Relaxed surfaces of Sc6Ru7Al16 (Fm-3m)

Miller indices refer to the conventional cell with roughly a = 12.4 Å. A slab's termination, or an adsorbate's site, needn't be the most stable one. Unless it was free, the lattice is the bulk crystal's, which may come from another functional.

A (111) slab (32 Al, 14 Ru and 12 Sc atoms), relaxed in RPBE with the first 29 atoms held:
58
Lattice="8.8109 0 0 -4.4055 7.6305 0 0 0 28.0722" pbc="T T F"
Al 2.07 1.195 6.35
Al 6.741 1.195 6.35
Al 4.405 5.24 6.35
Al 4.405 2.543 6.819
Al 0 5.087 6.912
Ru 0 0 7.177
Ru 4.405 0.068 7.188
Ru 2.262 3.781 7.188
Ru 6.549 3.781 7.188
Al 0 2.489 7.843
Al -2.25 6.386 7.843
Al 2.25 6.386 7.843
Sc 2.581 1.49 9.144
Sc 6.229 1.49 9.144
Sc 4.405 4.65 9.144
Al -1.49 4.227 9.497
Al 1.49 4.227 9.497
Al 0 6.807 9.497
Al 0 0 9.694
Ru 0 2.543 10.664
Ru -2.203 6.359 10.664
Ru 2.203 6.359 10.664
Al 0 5.087 11.66
Al 1.509 0.871 11.846
Al 7.302 0.871 11.846
Al 4.405 5.888 11.846
Sc 4.405 0.402 12.178
Sc 2.551 3.614 12.178
Sc 6.26 3.614 12.178
Al 0 2.63 13.411
Al -2.128 6.315 13.411
Al 2.128 6.315 13.411
Ru 2.206 1.274 14.238
Ru 6.605 1.274 14.238
Al 4.405 2.543 14.212
Ru 4.405 5.083 14.238
Al 0 0 14.328
Ru 0 5.087 14.251
Al -2.1 3.874 15.142
Al 2.1 3.874 15.142
Al 0 7.512 15.142
Sc 0 2.128 16.432
Sc -2.562 6.566 16.432
Sc 2.562 6.566 16.432
Al 2.917 1.684 16.603
Al 5.894 1.684 16.603
Al 4.405 4.263 16.603
Al 0 5.087 16.845
Ru 4.405 0.028 17.919
Ru 2.227 3.801 17.919
Ru 6.584 3.801 17.919
Al 4.405 2.543 18.725
Sc 1.896 1.095 19.13
Sc 6.915 1.095 19.13
Al 0 3.455 19.119
Sc 4.405 5.441 19.13
Al -1.413 5.903 19.119
Al 1.413 5.903 19.119

A (111) slab (32 Al, 14 Ru and 12 Sc atoms), relaxed in RPBE with the first 29 atoms held:
58
Lattice="8.8109 0 0 -4.4055 7.6305 0 0 0 28.0722" pbc="T T F"
Sc 1.89 1.091 6.433
Sc 6.921 1.091 6.433
Sc 4.405 5.448 6.433
Al 0 3.451 6.456
Al -1.417 5.905 6.456
Al 1.417 5.905 6.456
Al 4.405 2.543 6.836
Ru 4.405 0.029 7.647
Ru 2.228 3.801 7.647
Ru 6.583 3.801 7.647
Al 0 5.087 8.728
Al 2.917 1.684 8.955
Al 5.894 1.684 8.955
Al 4.405 4.262 8.955
Sc 0 2.133 9.155
Sc -2.558 6.564 9.155
Sc 2.558 6.564 9.155
Al -2.123 3.861 10.444
Al 2.123 3.861 10.444
Al 0 7.539 10.444
Al 0 0 11.262
Ru 2.203 1.272 11.311
Ru 6.608 1.272 11.311
Ru 0 5.087 11.311
Ru 4.405 5.087 11.311
Al 4.405 2.543 11.361
Al 0 2.635 12.178
Al -2.123 6.313 12.178
Al 2.123 6.313 12.178
Sc 4.405 0.404 13.389
Sc 2.553 3.613 13.389
Sc 6.258 3.613 13.389
Al 1.505 0.869 13.729
Al 7.306 0.869 13.729
Al 4.405 5.892 13.729
Al 0 5.087 13.894
Ru 0 2.55 14.907
Ru -2.197 6.356 14.907
Ru 2.197 6.356 14.907
Al 0 0 15.881
Al -1.49 4.227 16.073
Al 1.49 4.227 16.073
Al 0 6.807 16.073
Sc 2.583 1.491 16.427
Sc 6.228 1.491 16.427
Sc 4.405 4.648 16.427
Al 0 2.489 17.728
Al -2.25 6.386 17.728
Al 2.25 6.386 17.728
Ru 0 0 18.396
Ru 4.405 0.068 18.383
Ru 2.261 3.781 18.383
Ru 6.55 3.781 18.383
Al 0 5.087 18.66
Al 4.405 2.543 18.753
Al 2.071 1.195 19.221
Al 6.74 1.195 19.221
Al 4.405 5.24 19.221

A (111) slab with O added as an adsorbate (32 Al, 1 O, 14 Ru and 12 Sc atoms), relaxed in RPBE with the first 29 atoms held:
59
Lattice="8.8109 0 0 -4.4055 7.6305 0 0 0 28.0722" pbc="T T F"
Al 2.07 1.195 6.35
Al 6.741 1.195 6.35
Al 4.405 5.24 6.35
Al 4.405 2.543 6.819
Al 0 5.087 6.912
Ru 0 0 7.177
Ru 4.405 0.068 7.188
Ru 2.262 3.781 7.188
Ru 6.549 3.781 7.188
Al 0 2.489 7.843
Al -2.25 6.386 7.843
Al 2.25 6.386 7.843
Sc 2.581 1.49 9.144
Sc 6.229 1.49 9.144
Sc 4.405 4.65 9.144
Al -1.49 4.227 9.497
Al 1.49 4.227 9.497
Al 0 6.807 9.497
Al 0 0 9.694
Ru 0 2.543 10.664
Ru -2.203 6.359 10.664
Ru 2.203 6.359 10.664
Al 0 5.087 11.66
Al 1.509 0.871 11.846
Al 7.302 0.871 11.846
Al 4.405 5.888 11.846
Sc 4.405 0.402 12.178
Sc 2.551 3.614 12.178
Sc 6.26 3.614 12.178
Al 0 2.634 13.396
Al -2.124 6.313 13.396
Al 2.124 6.313 13.396
Al 4.405 2.544 14.212
Ru 0 5.087 14.246
Al 0 0 14.288
Ru 2.207 1.274 14.261
Ru 6.604 1.274 14.261
Ru 4.405 5.082 14.261
Al -2.118 3.864 15.153
Al 2.118 3.864 15.153
Al 0 7.533 15.153
Sc 0 2.128 16.367
Sc -2.563 6.566 16.367
Sc 2.563 6.566 16.367
Al 2.895 1.672 16.653
Al 5.916 1.672 16.653
Al 4.405 4.287 16.653
Al 0 5.087 16.785
Ru 4.405 0.043 17.939
Ru 2.24 3.794 17.938
Ru 6.571 3.794 17.938
Al 4.405 2.544 18.747
Al 0 3.484 19.011
Al -1.388 5.888 19.011
Al 1.388 5.888 19.011
Sc 1.647 0.951 19.165
Sc 7.164 0.951 19.165
Sc 4.405 5.729 19.165
O 0 0 19.944

A (111) slab with O added as an adsorbate (32 Al, 1 O, 14 Ru and 12 Sc atoms), relaxed in RPBE with the first 29 atoms held:
59
Lattice="8.8109 0 0 -4.4055 7.6305 0 0 0 28.0722" pbc="T T F"
Al 2.07 1.195 6.35
Al 6.741 1.195 6.35
Al 4.405 5.24 6.35
Al 4.405 2.543 6.819
Al 0 5.087 6.912
Ru 0 0 7.177
Ru 4.405 0.068 7.188
Ru 2.262 3.781 7.188
Ru 6.549 3.781 7.188
Al 0 2.489 7.843
Al -2.25 6.386 7.843
Al 2.25 6.386 7.843
Sc 2.581 1.49 9.144
Sc 6.229 1.49 9.144
Sc 4.405 4.65 9.144
Al -1.49 4.227 9.497
Al 1.49 4.227 9.497
Al 0 6.807 9.497
Al 0 0 9.694
Ru 0 2.543 10.664
Ru -2.203 6.359 10.664
Ru 2.203 6.359 10.664
Al 0 5.087 11.66
Al 1.509 0.871 11.846
Al 7.302 0.871 11.846
Al 4.405 5.888 11.846
Sc 4.405 0.402 12.178
Sc 2.551 3.614 12.178
Sc 6.26 3.614 12.178
Al 0 2.629 13.392
Al -2.128 6.317 13.415
Al 2.128 6.317 13.414
Ru 2.2 1.274 14.25
Ru 6.611 1.273 14.25
Al 4.405 2.537 14.21
Ru 0 5.082 14.245
Ru 4.406 5.077 14.237
Al 4.406 7.621 14.321
Al -2.114 3.876 15.145
Al 2.114 3.876 15.145
Al 0 7.516 15.157
Sc 0 2.155 16.347
Sc -2.575 6.575 16.436
Sc 2.576 6.574 16.435
Al 2.892 1.667 16.635
Al 5.919 1.666 16.635
Al 4.406 4.254 16.604
Al 0 5.093 16.836
Ru 4.405 0.004 17.894
Ru 2.218 3.793 17.918
Ru 6.594 3.793 17.918
Al 4.406 2.479 18.721
Al 0 3.474 19.131
Sc 4.404 5.354 19.127
Al -1.436 5.929 19.1
Al 1.436 5.929 19.1
Sc 1.753 1.142 19.224
Sc 7.058 1.142 19.224
O 0 1.793 20.008
